Relaxed structures: amorphous Hf89Ba11 oxide

A learned potential made each cell by melting and quenching, and DFT then relaxed it at 0 K.

A cell of the glass, with its volume free (Ba4Hf31O66), relaxed in r2SCAN+rVV10:
101
Lattice="11.1112 0 0 0 11.1112 0 0 0 11.1112" pbc="T T T"
Hf 2.527 1.826 0.035
O 9.706 7.873 0.184
O 4.615 2.656 0.324
Hf 1.266 9.969 0.259
O 7.524 1.896 0.45
O 5.339 9.7 0.524
Hf 7.014 10.917 0.565
O 3.181 11.005 0.551
Ba 6.308 6.825 1.094
O 2.64 8.619 1.176
O 3.717 5.637 1.335
O 0.996 6.388 1.287
Hf 10.407 5.402 1.534
O 7.811 9.435 1.642
O 11.076 3.564 1.734
O 0.011 9.842 1.808
O 2.627 2.406 1.925
Hf 4.116 3.808 1.921
Hf 9.49 8.583 1.984
O 8.824 6.677 2.222
Hf 4.031 9.807 2.191
O 6.453 0.545 2.474
Hf 7.467 2.385 2.476
Hf 2.538 6.978 2.46
O 9.115 1.427 2.827
O 5.856 3.723 2.888
O 8.714 4.05 2.94
O 4.464 7.831 2.86
O 2.583 10.849 3.007
O 0.537 1.153 3.249
Hf 10.46 2.74 3.459
O 10.659 5.765 3.689
O 1.628 8.451 3.706
O 3.409 3.72 3.835
Hf 0.651 10.319 3.789
Hf 2.573 1.704 3.88
O 6.798 6.506 3.855
O 10.188 8.759 4.042
Hf 8.627 5.769 4.111
O 4.949 9.913 4.091
O 4.594 1.375 4.279
O 2.159 6.095 4.272
Hf 5.818 8.064 4.486
Hf 6.377 0.2 4.699
O 7.074 2.17 4.661
O 7.37 9.394 4.717
O 1.126 3.017 4.78
Hf 5.172 3.236 4.922
Hf 0.489 7.228 4.935
O 1.88 0.373 5.295
O 10.575 10.781 5.451
O 9.82 2.337 5.554
Hf 2.353 4.552 5.626
O 4.441 5.095 5.642
O 8.598 4.557 5.703
O 9.459 7.089 5.738
Hf 9.087 9.503 5.908
Hf 0.409 1.459 6.207
O 3.385 2.699 6.201
O 0.615 5.587 6.304
O 5.264 7.816 6.317
O 8.13 0.287 6.386
Ba 3.552 9.938 6.375
O 1.231 8.38 6.507
O 5.628 0.223 6.583
Hf 8.072 2.665 6.584
O 6.237 3.527 6.624
Hf 9.879 5.503 6.985
O 0.87 2.931 7.511
Hf 5.039 4.998 7.563
O 7.66 9.044 7.573
O 2.883 4.833 7.667
O 10.019 9.319 7.719
O 0.918 0.337 7.825
O 6.948 5.87 7.774
Hf 0.837 9.559 8.096
Hf 6.946 10.963 8.1
Hf 2.747 2.809 8.202
O 9.022 4.026 8.182
Hf 6.157 7.729 8.186
O 7.49 1.872 8.466
O 9.699 6.692 8.593
O 5.32 9.567 8.584
O 4.75 3.398 8.774
O 4.646 6.591 8.889
O 3.318 1.091 9.282
O 2.517 9.419 9.4
Hf 8.21 5.46 9.497
Hf 9.171 8.603 9.499
Ba 2.305 6.132 9.912
O 7.429 7.405 9.861
O 0.038 9.284 9.944
O 5.884 0.552 9.967
Hf 6.128 2.646 10.037
O 8.146 10.34 9.98
Hf 4.181 10.471 9.964
O 1.993 3.406 10.059
Ba 10.146 2.43 10.213
O 6.786 4.481 10.493
O 9.567 4.928 10.888
O 0.832 0.777 11.034

A cell of the glass, with its volume free (Ba4Hf31O66), relaxed in r2SCAN+rVV10:
101
Lattice="11.1986 0 0 0 11.1986 0 0 0 11.1986" pbc="T T T"
O 2.016 9.963 0.091
O 11.038 2.331 0.249
Hf 10.549 5.404 0.168
O 6.275 3.826 0.316
O 5.325 1.379 0.403
O 2.244 1.265 0.461
O 3.451 4.031 0.489
O 5.313 6.35 0.474
O 8.451 1.897 0.75
O 4.74 9.637 0.814
O 8.703 6.578 0.861
Hf 1.657 3.117 1.008
O 0.116 7.021 1.254
O 10.787 0.432 1.819
Hf 6.63 2.157 1.849
O 10.95 4.197 1.847
Hf 4.721 4.775 1.998
Hf 9.933 2.396 2.192
O 9.071 9.301 2.159
Hf 9.717 7.497 2.407
O 6.876 0.373 2.566
O 1.969 2.727 2.928
O 5.26 3.108 2.899
O 8.194 3.308 2.921
O 6.371 5.671 2.864
O 3.39 5.661 3.054
Hf 10.292 10.418 3.348
O 9.181 0.828 3.827
O 9.208 6.206 3.804
O 11.161 8.498 3.763
O 10.827 2.704 4.105
Ba 1.004 5.338 4.089
Hf 7.729 4.982 4.183
Ba 4.866 7.371 4.201
O 0.838 11.09 4.308
O 2.922 9.176 4.436
O 5.582 9.993 4.369
Hf 7.295 10.974 4.411
Hf 1.482 1.873 4.66
O 8.765 9.606 4.71
Hf 1.13 9.211 5.292
O 7.236 1.533 5.399
Hf 9.346 2.095 5.446
Hf 4.047 10.457 5.46
O 8.671 3.87 5.628
O 3.084 1.03 5.676
O 2.134 3.56 5.765
O 6.832 5.857 5.837
O 1.713 7.537 6.434
O 10.815 10.024 6.436
O 0.108 1.757 6.46
O 4.316 5.601 6.527
O 11.166 5.071 6.646
O 7.223 10.46 6.643
Hf 8.876 8.997 6.7
O 4.788 8.456 6.811
O 2.453 10.044 6.886
O 9.971 7.363 6.976
Hf 3.766 3.841 7.149
O 4.87 11.146 7.223
O 8.952 1.346 7.349
Hf 6.847 1.228 7.426
O 7.246 8.004 7.448
O 5.3 2.59 7.451
Hf 0.741 3.476 7.503
Hf 5.803 6.57 7.501
Ba 8.746 5.13 7.752
Hf 0.41 6.694 7.806
Hf 2.938 0.628 7.937
Hf 3.041 8.342 7.903
Hf 10.515 0.139 7.978
O 2.424 2.533 8.092
Hf 6.063 9.635 8.206
O 1.955 5.15 8.313
O 9.217 9.884 8.419
O 10.46 3.268 8.778
O 1.33 8.264 8.917
O 1.156 0.239 8.959
O 4.131 6.923 8.957
O 6.637 0.11 9.133
O 7.341 2.597 9.137
O 4.325 4.158 9.182
O 6.713 5.742 9.153
O 3.956 9.639 9.318
O 4.031 1.138 9.522
O 10.875 6.582 9.751
O 9.938 0.624 9.913
Hf 5.44 2.618 9.919
O 6.353 8.504 9.903
Hf 9.162 2.458 10.103
Hf 2.955 5.358 10.121
O 8.895 4.463 10.644
Hf 4.631 8.082 10.82
O 1.182 4.662 10.86
Hf 0.919 8.248 10.899
Hf 0.439 0.217 11.103
Hf 7.146 5.603 11.071
O 2.722 7.162 11.094
O 10.709 9.595 11.092
Ba 8.062 10.208 11.152
Hf 3.776 11.153 11.151

A cell of the glass, with its volume free (Ba3Hf31O65), relaxed in r2SCAN+rVV10:
99
Lattice="10.9264 0 0 0 10.9264 0 0 0 10.9264" pbc="T T T"
Hf 3.751 1.504 0.126
Hf 10.204 7.606 0.322
O 7.744 3.842 0.351
O 0.464 0.565 0.505
O 8.019 9.014 0.609
O 7.269 0.784 0.803
Hf 0.717 2.631 0.928
O 6.277 6.081 0.921
O 2.229 9.356 0.899
Hf 9.361 0.145 1.048
O 4.615 3.491 0.971
Hf 6.503 2.624 1.228
O 4.421 0.054 1.336
O 4.999 8.258 1.269
O 0.864 7.174 1.533
Hf 6.22 9.888 1.667
Hf 8.188 5.308 1.769
O 3.747 5.843 1.818
O 10.273 9.401 1.796
O 2.739 2.016 1.898
O 9.956 1.838 2.004
O 1.506 4.223 2.028
O 9.423 6.988 2.329
O 9.978 4.497 2.383
Hf 1.174 9.024 2.64
Hf 3.393 3.974 2.808
Hf 5.389 6.697 2.799
O 7.968 10.545 2.821
O 7.586 3.438 2.856
O 6.774 8.267 2.923
O 5.589 1.828 2.968
Hf 0.588 5.788 3.007
Hf 8.707 8.642 3.268
Hf 3.742 0.836 3.379
O 7.211 5.854 3.469
O 5.307 10.24 3.485
O 2.224 10.469 3.514
Hf 9.514 2.956 3.713
O 4.988 4.769 3.798
O 1.406 7.555 4.048
Hf 6.727 0.728 4.349
O 4.346 7.639 4.27
O 10.514 9.177 4.298
O 3.053 2.67 4.408
O 2.291 5.191 4.379
O 8.646 1.334 4.547
O 0.268 2.702 4.779
Hf 6.747 4.31 4.763
O 10.588 5.761 4.809
O 8.452 7.798 5.155
Hf 4.843 9.379 5.33
O 4.386 0.475 5.359
O 8.655 3.812 5.392
O 6.512 2.365 5.54
Hf 2.793 7.089 5.525
Hf 10.504 7.587 5.58
Hf 1.635 3.708 5.691
O 6.834 10.112 5.71
Ba 1.269 0.102 5.894
O 3.051 8.999 6.079
O 6.236 5.054 6.529
Hf 8.552 2.006 6.569
O 9.57 0.298 6.704
O 5.629 8.009 6.696
O 1.145 7.248 6.791
Hf 7.583 8.548 6.863
O 2.145 2.303 7.051
O 3.487 6.093 7.17
O 9.669 8.476 7.318
Ba 4.8 2.579 7.449
O 1.11 4.56 7.625
O 9.951 2.776 7.732
Hf 5.385 6.251 7.857
O 7.231 1.694 8.068
O 7.675 9.886 8.379
Hf 9.704 10.243 8.393
O 7.232 7.155 8.549
O 0.604 0.415 8.562
Hf 0.803 2.734 8.612
Hf 1.646 6.434 8.675
Ba 8.764 4.736 9.01
O 5.456 4.717 9.179
O 2.306 8.344 9.394
Hf 7.003 0.447 9.63
O 10.909 6.5 9.72
O 4.849 7.219 9.81
O 3.323 10.819 9.818
O 2.717 5.343 9.94
O 9.003 0.502 9.984
O 10.544 9.201 10.02
Hf 1.358 10.254 10.099
O 5.531 1.81 10.194
O 2.12 2.334 10.217
O 10.748 3.405 10.317
O 5.864 9.695 10.31
Hf 6.847 7.641 10.52
Hf 3.887 8.95 10.619
Hf 4.427 5.326 10.828
O 8.545 6.482 10.919

A cell of the glass, with its volume free (Ba4Hf31O66), relaxed in r2SCAN+rVV10:
101
Lattice="11.0198 0 0 0 11.0198 0 0 0 11.0198" pbc="T T T"
O 3.487 1.565 0.042
O 6.478 6.648 0.198
O 4.855 8.653 0.152
Hf 7.205 4.641 0.389
O 6.744 2.559 0.501
O 2.565 7.482 0.499
Hf 1.498 0.826 0.713
Hf 10.292 3.119 0.663
O 0.112 6.616 0.651
O 2.601 10.025 0.844
O 2.707 4.564 1.385
Hf 9.593 7.592 1.613
O 10.71 1.274 1.67
O 8.285 5.986 1.74
O 7.609 8.567 1.786
O 8.617 3.347 1.945
O 4.456 6.559 1.852
O 4.992 10.759 1.852
O 7.858 0.613 1.978
Hf 1.352 5.923 2.095
Hf 3.619 8.575 2.146
O 10.462 9.343 2.052
O -0.001 4.292 2.22
O 6.204 4.626 2.226
O 2.24 1.385 2.411
O 4.702 2.654 2.522
Hf 6.432 6.765 2.616
Hf 6.763 2.467 2.657
Hf 9.767 10.914 2.867
Hf 4.153 4.621 2.997
Hf 6.689 10.155 2.983
O 2.17 7.558 3.133
O 10.418 6.597 3.19
O 5.47 8.553 3.229
Hf 3.951 0.911 3.341
Hf 9.135 4.847 3.326
O 3.084 10.037 3.571
O 2.265 5.174 3.886
O 6.033 0.823 3.964
O 5.181 6.017 4.134
Ba 0.98 2.732 4.247
O 7.487 3.509 4.244
O 7.737 6.187 4.205
O 8.326 10.055 4.163
O 0.07 0.138 4.316
O 4.54 3.769 4.893
Hf 1.591 9.971 4.947
O 10.1 4.349 4.984
O 3.181 1.369 5.078
O 0.564 8.33 5.143
Hf 1.958 6.817 5.176
Hf 6.344 4.838 5.337
Ba 9.256 8.032 5.628
O 3.039 8.462 5.875
Hf 3.926 2.614 6.549
O 0.72 5.902 6.491
O 6.22 6.657 6.532
O 1.898 3.242 6.642
O 3.297 5.89 6.575
O 7.954 4.949 6.786
O 1.722 10.736 6.763
Ba 7.082 10.888 6.824
O 5.932 3.321 6.858
Hf 10.018 4.759 6.908
O 5.222 9.295 7.05
Hf 4.447 7.459 7.175
O 4.53 0.888 7.35
O 9.409 2.9 7.403
Hf 3.499 10.237 7.504
O 9.59 10.159 7.722
Hf 2.108 4.854 7.862
Hf 7.516 3.21 8.028
O 9.355 6.457 8.092
Hf 7.223 6.429 8.244
Ba 0.278 1.404 8.258
O 3.432 3.329 8.556
O 3.118 8.239 8.585
O 0.223 4.626 8.671
O 7.25 1.451 8.804
O 7.518 8.379 8.768
O 5.27 6.724 8.91
O 7.179 4.674 9.321
O 0.378 7.914 9.282
Hf 9.865 9.322 9.42
O 3.043 10.568 9.419
O 2.688 5.449 9.761
Hf 10.423 6.134 9.818
Hf 1.965 8.852 10.118
O 0.457 10.395 10.235
O 9.457 1.889 10.321
O 6.242 10.593 10.275
Hf 3.261 3.546 10.599
O 9.061 7.614 10.601
Hf 7.757 0.989 10.698
O 9.331 4.666 10.73
Hf 4.314 6.504 10.729
Hf 7.012 8.659 10.701
O 1.142 2.656 10.824
O 8.606 10.126 10.757
O 4.965 4.545 10.897
Hf 4.41 10.803 10.931
